Relaxed structures from a DFT study of interstitial Ni at the As core of the 30° Shockley partial in GaAs (F-43m)

They can include metastable forms and reference structures, such as a clean host or a free molecule. Learned potentials proposed many of the starting structures, and made any amorphous part.

The defect in the dipole's cell (As288Ga288Ni), relaxed in r2SCAN:
577
Lattice="21.4436 -19.6645 0.9696 20.3312 19.6645 -0.8532 0 0 16.0337" pbc="T T T"
As 12.496 9.411 -0.356
Ga 28.724 10.216 -0.292
As 17.196 6.131 -0.181
As 24.151 6.119 -0.153
Ga 19.516 6.937 -0.15
Ga 26.458 6.931 -0.208
As 19.485 9.388 -0.164
As 26.427 9.382 -0.213
Ga 14.832 10.217 -0.231
Ga 21.801 10.195 -0.16
As 14.855 12.677 -0.205
Ga 24.101 13.45 -0.158
As 21.913 2.85 -0.07
Ga 17.263 3.68 -0.114
Ga 24.218 3.667 -0.097
As 21.793 12.647 -0.127
Ga 17.187 13.488 -0.133
As 24.107 15.901 -0.087
Ga 22.023 0.398 0.047
As 17.25 15.943 -0.048
Ga 19.58 16.778 -0.023
As 12.954 -0.454 0.143
Ga 15.203 0.413 0.055
Ga 26.859 -2.857 0.238
Ga 12.985 -2.915 0.286
As 29.293 -6.932 0.404
As 31.642 -3.583 0.395
Ga 10.727 -6.302 0.468
Ga 31.623 -6.063 0.496
As 10.755 -3.891 0.478
As 8.393 -7.016 0.587
Ni 6.215 1.676 0.618
Ga 6.101 -3.08 0.675
Ga 33.999 -2.806 0.86
As 6.054 -0.617 0.894
Ga 3.854 0.408 0.951
As 41.221 -0.424 1.097
Ga 38.933 0.412 1.158
As 4.214 2.865 1.19
As 34.16 -0.364 1.277
Ga 6.714 3.831 1.361
As 6.641 6.231 1.374
Ga 34.489 3.747 1.504
As 34.526 6.189 1.533
Ga 9.01 6.956 1.567
Ga 11.337 10.267 1.621
As 11.444 2.811 1.72
As 32.19 2.994 1.673
As 13.694 6.134 1.728
Ga 29.909 6.991 1.669
As 29.892 9.431 1.69
As 9.541 -0.593 1.756
Ga 13.757 3.677 1.808
Ga 27.679 3.675 1.849
As 27.622 6.131 1.788
Ga 16.021 6.948 1.809
As 16.003 9.404 1.787
As 22.961 9.384 1.84
Ga 18.328 10.213 1.838
Ga 25.271 10.195 1.8
As 25.262 12.646 1.829
As 18.434 2.856 1.914
As 25.382 2.854 1.91
Ga 20.746 3.669 1.922
As 20.68 6.121 1.863
Ga 22.993 6.932 1.852
As 18.339 12.669 1.873
Ga 20.659 13.486 1.891
As 23.217 -0.42 2.049
As 30.04 -0.409 1.954
Ga 25.518 0.401 2.01
As 20.709 15.941 1.972
Ga 23.024 16.777 1.96
As 16.272 -0.415 2.114
Ga 11.744 0.389 2.078
Ga 18.571 0.407 2.071
As 18.732 -16.789 2.208
Ga 21.046 -15.959 2.176
As 21.041 -3.686 2.192
Ga 16.406 -2.867 2.217
Ga 23.353 -2.87 2.194
As 21.108 -13.504 2.251
Ga 16.498 -12.669 2.31
Ga 23.429 -12.689 2.263
As 16.502 -10.219 2.333
As 23.45 -10.231 2.291
Ga 18.81 -9.406 2.29
Ga 25.771 -9.41 2.336
As 18.788 -6.953 2.274
As 25.766 -6.954 2.309
Ga 14.154 -6.157 2.35
Ga 21.1 -6.139 2.258
As 14.113 -3.703 2.306
As 28.05 -3.677 2.286
Ga 30.372 -2.82 2.321
Ga 28.091 -6.132 2.38
Ga 9.549 -2.986 2.398
Ga 32.168 0.653 2.375
As 30.457 -10.239 2.49
Ga 11.876 -9.442 2.463
As 11.86 -6.998 2.492
As 32.796 -6.925 2.537
Ga 7.239 -6.221 2.613
As 7.259 -3.778 2.669
Ga 7.437 0.524 2.656
Ga 35.138 -6.144 2.757
As 35.19 -3.688 2.842
Ga 37.546 -2.887 2.935
As 2.818 -0.424 2.986
Ga 0.538 0.42 3.04
As 37.788 -0.435 3.144
Ga 35.505 0.367 3.241
As 7.866 2.894 3.339
As 35.617 2.856 3.458
As 10.182 6.093 3.61
Ga 33.379 6.989 3.558
Ga 10.227 3.61 3.665
Ga 31.084 3.845 3.688
As 31.051 6.259 3.676
Ga 12.507 6.947 3.708
As 12.502 9.419 3.654
Ga 28.738 10.215 3.716
As 28.841 2.859 3.841
As 17.193 6.127 3.829
Ga 26.465 6.943 3.798
As 19.492 9.394 3.844
As 26.433 9.395 3.794
Ga 14.833 10.228 3.779
Ga 21.81 10.21 3.848
As 14.849 12.689 3.807
As 14.934 2.857 3.857
As 21.918 2.852 3.936
Ga 17.259 3.673 3.9
Ga 24.22 3.668 3.909
As 24.16 6.122 3.854
Ga 19.515 6.939 3.86
As 21.819 12.668 3.881
Ga 17.18 13.491 3.881
Ga 24.134 13.488 3.851
As 24.188 15.948 3.924
Ga 22.058 0.402 4.044
Ga 28.912 0.379 3.979
As 17.233 15.946 3.972
Ga 19.561 16.775 3.991
As 19.764 -0.418 4.065
As 26.625 -0.422 4.058
Ga 15.052 0.411 4.089
As 22.19 -16.784 4.174
Ga 17.578 -15.964 4.229
Ga 24.532 -15.979 4.202
As 17.575 -3.69 4.218
As 24.529 -3.691 4.222
Ga 19.877 -2.869 4.186
As 12.727 -0.435 4.197
As 17.64 -13.505 4.297
As 24.59 -13.514 4.266
Ga 19.95 -12.684 4.263
As 19.965 -10.227 4.292
Ga 15.349 -9.412 4.349
Ga 22.281 -9.412 4.291
As 15.326 -6.963 4.339
As 22.264 -6.957 4.272
Ga 17.629 -6.142 4.279
Ga 24.584 -6.143 4.297
Ga 12.935 -2.884 4.298
Ga 26.847 -2.866 4.255
Ga 26.907 -12.666 4.358
As 13.049 -10.24 4.435
As 26.949 -10.209 4.36
As 29.298 -6.927 4.412
As 31.659 -3.58 4.4
Ga 29.287 -9.399 4.468
Ga 10.669 -6.138 4.481
Ga 31.63 -6.062 4.503
As 10.629 -3.656 4.49
As 8.387 -7.003 4.602
Ga 6.168 -2.869 4.699
As 6.433 -0.401 4.77
Ga 34.04 -2.843 4.853
Ga 4.103 0.413 4.938
Ga 32.254 0.648 4.858
As 41.143 -0.426 5.13
Ga 38.858 0.416 5.203
As 4.27 2.87 5.218
As 34.378 -0.43 5.273
Ga 6.611 3.703 5.304
As 6.651 6.159 5.383
Ga 34.511 3.752 5.482
As 34.535 6.193 5.541
As 32.229 2.973 5.636
Ga 8.995 6.943 5.57
Ga 11.332 10.264 5.63
As 13.686 6.121 5.743
Ga 29.904 7 5.707
As 29.892 9.436 5.71
As 11.416 2.793 5.752
Ga 13.745 3.658 5.834
Ga 27.67 3.68 5.827
As 27.618 6.135 5.796
Ga 16.016 6.941 5.818
As 16.002 9.399 5.793
As 22.962 9.386 5.848
Ga 18.328 10.21 5.845
Ga 25.271 10.195 5.809
As 25.258 12.646 5.843
As 30.242 -0.351 5.948
As 18.442 2.857 5.922
As 25.375 2.854 5.919
Ga 20.752 3.671 5.929
As 20.683 6.123 5.869
Ga 22.996 6.933 5.857
As 18.344 12.666 5.877
Ga 20.664 13.487 5.893
Ga 23.033 16.782 5.944
Ga 18.592 0.408 6.043
Ga 25.48 0.4 6.048
As 20.718 15.943 5.969
As 16.299 -0.42 6.061
As 23.19 -0.423 6.076
As 18.715 -16.786 6.22
Ga 21.032 -15.955 6.185
As 21.038 -3.688 6.206
Ga 16.408 -2.872 6.21
Ga 23.348 -2.872 6.206
As 21.102 -13.5 6.261
Ga 16.504 -12.666 6.316
Ga 23.424 -12.682 6.269
As 16.503 -10.217 6.346
As 23.451 -10.224 6.297
Ga 18.811 -9.405 6.301
As 18.786 -6.952 6.287
As 25.773 -6.941 6.319
Ga 14.16 -6.161 6.344
Ga 21.098 -6.14 6.27
As 14.116 -3.709 6.283
As 28.074 -3.657 6.291
Ga 30.4 -2.783 6.32
Ga 11.63 0.383 6.275
Ga 11.876 -9.443 6.437
Ga 25.773 -9.398 6.351
As 11.863 -7.001 6.431
Ga 28.103 -6.117 6.388
As 30.454 -10.248 6.498
As 32.79 -6.927 6.549
Ga 7.225 -6.206 6.622
Ga 9.522 -3.003 6.618
As 7.221 -3.762 6.691
Ga 35.131 -6.143 6.778
As 35.174 -3.686 6.878
As 2.87 -0.416 6.909
Ga 7.347 0.442 6.924
Ga 37.525 -2.876 6.956
Ga 0.58 0.421 6.987
As 9.514 -0.609 7.247
As 37.701 -0.417 7.202
Ga 35.407 0.445 7.333
As 7.767 2.857 7.316
As 35.599 2.903 7.479
As 10.159 6.089 7.616
Ga 33.372 6.994 7.564
Ga 10.155 3.61 7.654
Ga 31.086 3.724 7.672
As 31.072 6.176 7.673
Ga 12.493 6.939 7.715
As 12.496 9.412 7.661
Ga 28.723 10.223 7.722
As 28.813 2.883 7.838
As 17.2 6.134 7.838
Ga 26.459 6.933 7.808
As 26.427 9.384 7.802
Ga 14.832 10.218 7.786
As 14.856 12.678 7.811
Ga 28.998 0.439 7.912
As 14.959 2.854 7.867
As 21.914 2.85 7.947
Ga 17.269 3.684 7.907
Ga 24.219 3.668 7.919
As 24.152 6.12 7.864
Ga 19.52 6.942 7.867
As 19.491 9.395 7.853
Ga 21.807 10.206 7.857
As 21.806 12.661 7.891
Ga 17.188 13.489 7.883
Ga 24.115 13.476 7.86
As 24.138 15.931 7.932
As 26.697 -0.41 8.034
As 17.251 15.944 7.968
Ga 19.581 16.778 7.992
As 19.721 -0.417 8.084
Ga 15.216 0.414 8.074
Ga 22.023 0.398 8.064
As 22.194 -16.783 8.17
Ga 17.578 -15.958 8.245
Ga 24.523 -15.954 8.185
As 17.558 -3.685 8.228
As 24.538 -3.682 8.228
Ga 19.863 -2.868 8.196
As 12.97 -0.456 8.163
As 17.639 -13.5 8.309
As 24.589 -13.498 8.27
Ga 19.95 -12.681 8.275
Ga 26.92 -12.683 8.347
As 19.968 -10.225 8.301
Ga 22.284 -9.411 8.3
As 15.311 -6.959 8.35
As 22.271 -6.955 8.279
Ga 17.618 -6.139 8.289
Ga 24.589 -6.135 8.305
Ga 12.986 -2.917 8.304
Ga 26.859 -2.857 8.255
As 13.028 -10.22 8.442
As 26.95 -10.221 8.365
Ga 15.337 -9.411 8.358
As 29.293 -6.931 8.422
As 31.642 -3.583 8.412
Ga 29.284 -9.404 8.474
Ga 10.729 -6.304 8.481
Ga 31.623 -6.064 8.514
As 10.755 -3.894 8.486
As 8.391 -7.007 8.599
Ga 6.1 -2.898 8.719
Ga 33.998 -2.806 8.877
As 6.141 -0.424 8.859
Ga 3.902 0.442 8.978
As 41.222 -0.423 9.111
Ga 38.932 0.412 9.174
As 4.222 2.885 9.223
As 34.158 -0.364 9.294
Ga 6.584 3.688 9.302
As 6.637 6.147 9.394
Ga 34.488 3.748 9.52
As 34.526 6.19 9.55
Ga 8.982 6.934 9.583
Ga 11.329 10.257 9.638
As 11.429 2.812 9.719
As 32.189 2.994 9.69
As 13.691 6.133 9.745
Ga 29.91 6.99 9.682
As 29.894 9.428 9.699
As 9.58 -0.62 9.774
Ga 13.746 3.677 9.825
As 27.623 6.131 9.804
Ga 16.02 6.947 9.826
As 16.001 9.403 9.803
Ga 25.272 10.196 9.815
As 25.263 12.647 9.843
As 18.438 2.856 9.933
As 25.382 2.854 9.927
Ga 20.749 3.67 9.94
Ga 27.68 3.675 9.865
As 20.681 6.122 9.88
Ga 22.994 6.933 9.869
As 22.962 9.386 9.857
Ga 18.327 10.213 9.855
As 18.339 12.669 9.889
Ga 20.658 13.485 9.905
As 30.04 -0.408 9.971
Ga 25.518 0.401 10.026
As 20.707 15.941 9.988
Ga 23.022 16.771 9.965
As 16.276 -0.416 10.134
As 23.216 -0.42 10.066
Ga 11.764 0.396 10.095
Ga 18.575 0.407 10.089
As 18.73 -16.788 10.223
Ga 21.042 -15.958 10.19
As 21.041 -3.686 10.208
Ga 16.408 -2.868 10.234
Ga 23.352 -2.87 10.211
As 21.106 -13.502 10.268
Ga 16.498 -12.669 10.327
Ga 23.426 -12.684 10.279
As 23.449 -10.227 10.308
Ga 18.81 -9.405 10.307
As 18.787 -6.953 10.29
As 25.765 -6.952 10.326
Ga 21.099 -6.139 10.274
As 14.115 -3.704 10.323
As 28.05 -3.677 10.303
Ga 30.371 -2.82 10.338
As 16.501 -10.219 10.35
Ga 25.771 -9.407 10.355
Ga 14.155 -6.158 10.367
Ga 28.091 -6.132 10.398
Ga 9.555 -3.009 10.418
Ga 32.167 0.654 10.392
As 30.449 -10.254 10.506
Ga 11.877 -9.442 10.479
As 11.861 -6.999 10.507
As 32.792 -6.932 10.554
Ga 7.234 -6.208 10.618
As 7.25 -3.763 10.665
Ga 35.134 -6.148 10.774
Ga 7.492 0.416 10.75
As 35.189 -3.691 10.858
Ga 37.544 -2.889 10.951
As 2.827 -0.428 10.984
Ga 0.544 0.419 11.048
As 37.786 -0.436 11.159
Ga 35.504 0.367 11.257
As 7.795 2.826 11.291
As 35.615 2.856 11.474
Ga 10.168 3.588 11.645
As 10.164 6.074 11.62
Ga 33.379 6.989 11.575
Ga 31.084 3.845 11.704
As 31.051 6.26 11.692
Ga 12.493 6.933 11.723
As 12.494 9.407 11.67
Ga 28.74 10.208 11.724
As 17.191 6.125 11.846
Ga 26.465 6.942 11.814
As 26.433 9.392 11.809
Ga 14.826 10.221 11.795
As 14.845 12.683 11.823
As 14.93 2.854 11.87
As 28.841 2.86 11.858
Ga 17.256 3.671 11.916
Ga 24.221 3.667 11.926
As 24.16 6.12 11.87
Ga 19.513 6.936 11.876
As 19.489 9.391 11.86
Ga 21.806 10.204 11.865
As 21.813 12.66 11.897
Ga 17.177 13.488 11.896
Ga 24.127 13.474 11.865
As 24.174 15.931 11.934
Ga 28.911 0.379 11.996
As 21.919 2.852 11.953
As 17.23 15.943 11.988
Ga 19.557 16.773 12.006
As 19.764 -0.419 12.084
As 26.625 -0.422 12.075
Ga 15.052 0.41 12.108
Ga 22.059 0.401 12.062
As 22.183 -16.784 12.188
Ga 17.576 -15.963 12.245
Ga 24.512 -15.954 12.201
As 17.575 -3.69 12.235
As 24.528 -3.69 12.239
Ga 19.877 -2.87 12.203
As 12.726 -0.434 12.219
As 17.638 -13.504 12.314
As 24.584 -13.498 12.287
Ga 19.948 -12.683 12.28
As 19.964 -10.227 12.309
Ga 22.28 -9.41 12.307
As 22.264 -6.956 12.289
Ga 17.629 -6.142 12.297
Ga 24.583 -6.141 12.314
Ga 12.938 -2.883 12.314
Ga 26.846 -2.865 12.272
Ga 26.914 -12.679 12.352
As 26.949 -10.218 12.371
Ga 15.349 -9.412 12.366
As 15.326 -6.963 12.356
As 29.297 -6.931 12.429
As 31.658 -3.582 12.417
As 13.049 -10.239 12.452
Ga 29.284 -9.404 12.482
Ga 10.672 -6.143 12.498
Ga 31.628 -6.064 12.519
As 10.635 -3.663 12.511
As 8.39 -7.012 12.599
Ga 6.157 -2.917 12.711
As 6.4 -0.459 12.807
Ga 34.039 -2.844 12.87
Ga 4.082 0.408 12.947
Ga 32.254 0.649 12.876
As 41.143 -0.426 13.138
Ga 38.858 0.415 13.215
As 4.249 2.863 13.214
As 34.378 -0.431 13.289
Ga 6.59 3.674 13.289
As 6.648 6.139 13.382
Ga 34.511 3.752 13.5
As 34.535 6.193 13.559
Ga 8.988 6.93 13.585
Ga 11.329 10.258 13.646
As 32.228 2.974 13.653
Ga 29.904 7.001 13.723
As 29.89 9.437 13.725
As 11.386 2.793 13.751
Ga 13.725 3.651 13.839
Ga 27.671 3.68 13.844
As 13.678 6.115 13.757
As 27.618 6.135 13.813
Ga 16.01 6.936 13.834
As 15.997 9.394 13.809
Ga 25.269 10.186 13.825
As 18.439 2.855 13.937
As 25.375 2.853 13.937
Ga 20.75 3.668 13.946
As 20.681 6.12 13.886
Ga 22.994 6.929 13.873
As 22.959 9.38 13.864
Ga 18.324 10.205 13.861
As 25.255 12.634 13.857
As 18.339 12.661 13.893
Ga 20.658 13.48 13.908
Ga 23.024 16.769 13.95
As 30.242 -0.351 13.965
As 20.709 15.936 13.985
As 16.297 -0.421 14.081
As 23.19 -0.423 14.094
Ga 18.59 0.406 14.061
Ga 25.48 0.401 14.065
As 18.712 -16.787 14.235
Ga 21.028 -15.957 14.202
As 21.038 -3.688 14.224
Ga 16.408 -2.873 14.227
Ga 23.348 -2.872 14.223
As 21.1 -13.501 14.277
Ga 16.504 -12.666 14.334
Ga 23.419 -12.677 14.288
As 23.449 -10.221 14.315
Ga 18.811 -9.405 14.319
As 18.786 -6.953 14.305
As 25.773 -6.943 14.333
Ga 21.097 -6.14 14.288
As 14.116 -3.708 14.301
As 28.074 -3.657 14.307
Ga 30.4 -2.783 14.336
Ga 11.608 0.389 14.289
As 16.503 -10.217 14.363
Ga 25.774 -9.4 14.361
Ga 14.159 -6.161 14.361
Ga 28.103 -6.118 14.403
As 30.451 -10.258 14.512
Ga 11.875 -9.443 14.456
As 11.863 -7.001 14.451
As 32.789 -6.931 14.565
Ga 7.234 -6.251 14.626
Ga 9.53 -3.005 14.639
As 7.244 -3.816 14.678
Ga 35.129 -6.146 14.794
As 35.174 -3.687 14.895
As 2.849 -0.432 14.91
Ga 7.304 0.365 14.944
Ga 37.524 -2.877 14.973
Ga 0.567 0.42 15
As 37.704 -0.418 15.217
As 9.491 -0.612 15.274
Ga 35.409 0.445 15.349
As 7.79 2.858 15.292
As 35.6 2.902 15.496
As 10.159 6.08 15.633
Ga 33.372 6.993 15.582
Ga 10.175 3.596 15.696
Ga 31.086 3.726 15.69
As 31.071 6.178 15.691
Ga 12.492 6.937 15.732
Ga 28.998 0.439 15.929
As 14.95 2.853 15.875
As 28.814 2.883 15.855
As 19.721 -0.417 16.101
As 26.698 -0.41 16.051
As 22.189 -16.786 16.185
Ga 24.522 -15.968 16.188
As 17.558 -3.685 16.246
As 24.539 -3.683 16.245
Ga 19.863 -2.868 16.213
Ga 17.58 -15.959 16.263
As 17.639 -13.501 16.326
As 24.583 -13.508 16.284
Ga 19.95 -12.683 16.292
Ga 26.908 -12.684 16.33
As 19.968 -10.226 16.318
Ga 22.284 -9.41 16.318
As 22.271 -6.955 16.298
Ga 17.617 -6.139 16.307
Ga 24.59 -6.137 16.321
As 26.949 -10.222 16.375
Ga 15.337 -9.411 16.376
As 15.31 -6.959 16.367
As 13.028 -10.221 16.46
Ga 29.285 -9.405 16.486
